Relaxed structures: P42/mnm TaO2(100) on R-3m Al4C3(0001)

2 cells of TaO2(100) on 3 of Al4C3(0001), with [01-1] along [10-10]; the film is strained by +1.1% and +1.0% in the plane and −1.4% along its normal. The learned potential PET-MAD placed the film on the substrate, for up to three pairs of terminations. DFT then relaxed up to 6 Å on each side of the interface, with the rest of the substrate held and the rest of the film rigid, and the same atoms of each slab alone.

The interface (36 Al, 27 C, 20 O and 10 Ta atoms), relaxed in r2SCAN+rVV10:
93
Lattice="0 5.7685 0 -4.9956 -2.8842 0 0 0 50.4" pbc="T T F"
Al -3.332 1.918 7.02
Al -0.002 1.918 7.02
Al -1.667 4.802 7.02
C -3.332 -0.005 7.257
C -1.667 2.879 7.257
C -0.002 5.763 7.257
Al -3.329 -0.004 9.198
Al -4.994 2.881 9.198
Al -1.663 2.881 9.198
C -3.33 1.919 10.205
C 0 1.919 10.205
C -1.665 4.804 10.205
Al -4.994 0.957 11.187
Al -1.664 0.957 11.187
Al -3.329 3.841 11.187
C -3.33 -1.923 13.096
C -1.665 0.961 13.096
C 0 3.846 13.096
Al -1.665 -0.961 13.433
Al -3.33 1.923 13.433
Al 0 1.923 13.433
Al -3.33 -1.923 15.252
Al -1.665 0.961 15.252
Al 0 3.846 15.252
C -1.665 -0.961 15.589
C -3.33 1.923 15.589
C 0 1.923 15.589
Al -1.665 -0.961 17.501
Al -3.33 1.923 17.501
Al 0 1.923 17.501
C -3.33 -1.923 18.492
C -1.665 0.961 18.492
C 0 3.846 18.492
Al -3.33 0 19.483
Al 0 0 19.483
Al -1.665 2.884 19.483
C -3.33 0 21.395
C 0 0 21.395
C -1.665 2.884 21.395
Al -3.33 -1.923 21.733
Al -1.665 0.961 21.733
Al 0 3.846 21.733
Al -3.33 0 23.551
Al 0 0 23.551
Al -1.665 2.884 23.551
C -3.33 -1.923 23.888
C -1.665 0.961 23.888
C 0 3.846 23.888
Al -3.359 -1.87 25.798
Al -1.606 0.944 25.802
Al -0.029 3.802 25.8
C -3.342 -0.032 26.802
C -0.018 0.021 26.797
C -1.625 2.879 26.786
Al -3.314 1.933 27.643
Al -1.676 4.762 27.829
Al -0.003 1.935 27.902
C -3.329 1.946 29.484
C -1.666 4.771 29.785
C -4.96 -0.989 29.95
Al -4.963 2.779 29.933
Al -3.262 0.112 30.016
Al -1.805 2.843 30.183
O -3.661 0.574 31.779
O -1.799 2.17 31.964
Ta -4.904 -0.815 32.23
O -0.299 0.335 33.187
Ta -2.266 0.519 33.17
O -3.184 -1.221 33.365
O -0.475 3.261 33.853
O -3 1.772 34.294
Ta -0.007 4.97 34.948
Ta -2.235 3.678 34.953
O -4.188 -1.943 35.951
O -1.704 -0.485 36.138
O -4.246 0.948 36.441
O -1.678 2.422 36.437
Ta -4.895 -0.715 37.428
Ta -2.398 0.728 37.428
O -3.12 -0.915 38.502
O -0.622 0.527 38.502
O -3.091 1.931 38.874
O -0.593 3.373 38.874
Ta -4.9 2.189 39.862
Ta -2.402 3.631 39.862
O -4.205 -1.911 40.948
O -1.707 -0.469 40.948
O -4.267 1.082 41.459
O -1.769 2.524 41.459
Ta -4.903 -0.695 42.236
Ta -2.405 0.747 42.236
O -3.473 -0.289 43.48
O -0.975 1.153 43.48

The strained slab of P42/mnm TaO2(100) alone (20 O and 10 Ta atoms), relaxed in r2SCAN+rVV10:
30
Lattice="0 5.7685 0 -4.9956 -2.8842 0 0 0 25.6" pbc="T T F"
O -3.666 0.302 6.897
O -1.408 1.669 6.924
Ta -4.87 -0.738 7.885
Ta -2.255 0.487 8.328
O -0.284 0.344 8.693
O -3.148 -1.267 8.763
O -0.546 3.298 9.213
O -2.986 1.776 9.435
Ta -2.258 3.671 10.383
Ta -0.004 4.981 10.373
O -4.178 -1.96 11.356
O -1.676 -0.493 11.539
O -4.183 0.914 11.749
O -1.672 2.384 11.774
Ta -4.887 -0.716 12.832
Ta -2.389 0.726 12.832
O -3.112 -0.917 13.906
O -0.614 0.525 13.906
O -3.083 1.929 14.278
O -0.585 3.371 14.278
Ta -4.891 2.187 15.266
Ta -2.394 3.629 15.266
O -4.197 -1.913 16.352
O -1.699 -0.471 16.352
O -4.259 1.08 16.863
O -1.761 2.522 16.863
Ta -4.895 -0.697 17.64
Ta -2.397 0.745 17.64
O -3.465 -0.291 18.884
O -0.967 1.151 18.884
